Relaxed surfaces of TeSe5Bi4 (P-3m1)

Miller indices refer to the conventional cell with roughly a = 4.2 Å, c = 20.1 Å. A slab's termination, or an adsorbate's site, needn't be the most stable one. Unless it was free, the lattice is the bulk crystal's, which may come from another functional.

A (0001) slab (4 Bi, 5 Se and 1 Te atoms), relaxed in r2SCAN+rVV10 with the first 4 atoms held:
10
Lattice="4.182 0 0 -2.091 3.6217 0 0 0 31.6565" pbc="T T F"
Bi 0 2.414 12.596
Se 2.091 1.207 14.128
Se 0 2.414 17.095
Bi 2.091 1.207 18.62
Se 0 2.414 7.231
Bi 2.091 1.207 8.762
Se 0 0 10.682
Te 0 0 20.757
Bi 0 2.414 22.897
Se 2.091 1.207 24.425

A (01-14) slab (16 Bi, 20 Se and 4 Te atoms), relaxed in r2SCAN+rVV10:
40
Lattice="4.182 0 0 0 24.8285 0 0 0 23.821" pbc="T T F"
Te 0 0.093 7.208
Bi 2.091 2.38 7.466
Se 0 4.484 7.458
Se 0 12.532 7.515
Bi 2.091 14.605 7.608
Se 0 16.691 7.571
Bi 2.091 22.161 7.645
Se 0 8.212 7.721
Bi 2.091 9.956 7.697
Se 0 20.422 7.69
Bi 0 4.829 10.145
Se 2.091 14.582 10.331
Bi 0 16.997 10.251
Bi 0 24.578 10.317
Te 2.091 2.245 10.385
Se 2.091 10.341 10.435
Bi 0 12.278 10.405
Se 2.091 18.852 10.444
Se 2.091 22.629 10.365
Se 2.091 6.66 10.533
Se 0 24.508 13.288
Te 0 4.095 13.436
Se 0 12.316 13.377
Bi 2.091 18.891 13.415
Se 0 20.828 13.386
Bi 2.091 6.59 13.504
Se 0 8.539 13.456
Se 0 16.586 13.49
Bi 2.091 14.171 13.57
Bi 2.091 1.511 13.676
Se 2.091 10.746 16.131
Bi 0 21.212 16.124
Se 2.091 22.956 16.1
Bi 0 9.008 16.176
Bi 0 16.563 16.212
Se 2.091 14.477 16.25
Se 2.091 18.636 16.306
Se 2.091 1.855 16.363
Bi 0 3.96 16.355
Te 2.091 6.246 16.613

A (01-12) slab (16 Bi, 20 Se and 4 Te atoms), relaxed in r2SCAN+rVV10:
40
Lattice="4.182 0 0 0 21.4255 0 0 0 26.898" pbc="T T F"
Se 2.091 6.58 7.317
Se 0 16.977 7.356
Bi 0 8.267 7.772
Bi 2.091 18.67 7.782
Te 0 0.036 8.115
Se 2.091 10.815 8.348
Bi 2.091 2.226 8.935
Bi 0 12.821 9.001
Se 0 4.229 9.494
Se 2.091 14.789 9.622
Se 0 7.88 10.512
Se 2.091 18.438 10.536
Bi 2.091 9.755 11.024
Bi 0 20.333 10.999
Se 0 11.986 11.593
Te 2.091 1.313 11.708
Bi 0 3.86 12.178
Bi 2.091 14.293 12.27
Se 0 16.038 12.944
Se 2.091 5.555 12.984
Se 0 19.544 13.914
Se 2.091 9.061 13.954
Bi 0 10.805 14.628
Bi 2.091 21.239 14.72
Te 0 2.36 15.19
Se 2.091 13.113 15.305
Bi 2.091 4.766 15.899
Bi 0 15.344 15.874
Se 0 6.661 16.362
Se 2.091 17.218 16.386
Se 0 10.31 17.276
Se 2.091 20.87 17.404
Bi 2.091 12.278 17.897
Bi 0 1.447 17.963
Se 0 14.284 18.55
Te 2.091 3.638 18.783
Bi 0 6.429 19.116
Bi 2.091 16.832 19.126
Se 2.091 8.122 19.542
Se 0 18.519 19.581

A (01-13) slab (16 Bi, 20 Se and 4 Te atoms), relaxed in r2SCAN+rVV10 with the first 15 atoms held:
40
Lattice="4.182 0 0 -2.091 22.9049 0 0 0 26.4954" pbc="T T F"
Bi 0 0.739 10.852
Se 2.091 2.654 11.192
Se 2.091 6.412 11.91
Bi 0 8.333 12.246
Se 2.091 10.593 12.399
Bi 0 12.854 12.552
Se 2.091 14.775 12.889
Se 2.091 18.533 13.607
Bi 0 20.448 13.946
Te 0 0 13.993
Bi 2.091 2.457 14.041
Se 0 4.372 14.38
Se 0 8.13 15.098
Bi 2.091 10.051 15.434
Se 0 12.311 15.588
Se 2.091 14.805 7.401
Te 2.091 19.275 7.508
Bi 0 16.536 7.607
Bi 0 21.556 7.855
Se 0 0.724 8.128
Se 0 4.669 8.949
Bi 2.091 6.411 9.14
Se 0 8.935 9.332
Bi 2.091 10.946 9.629
Se 0 12.992 9.872
Se 0 16.693 10.385
Bi 2.091 18.613 10.605
Te 0 21.135 10.735
Bi 2.091 14.669 15.807
Se 0 16.576 16.048
Se 0 20.401 16.632
Bi 2.091 22.475 16.908
Te 2.091 1.8 17.231
Bi 0 4.476 17.158
Se 2.091 6.207 17.351
Se 2.091 9.955 18.147
Bi 0 12.016 18.334
Se 2.091 14.056 18.675
Bi 0 16.618 18.829
Se 2.091 18.354 19.005
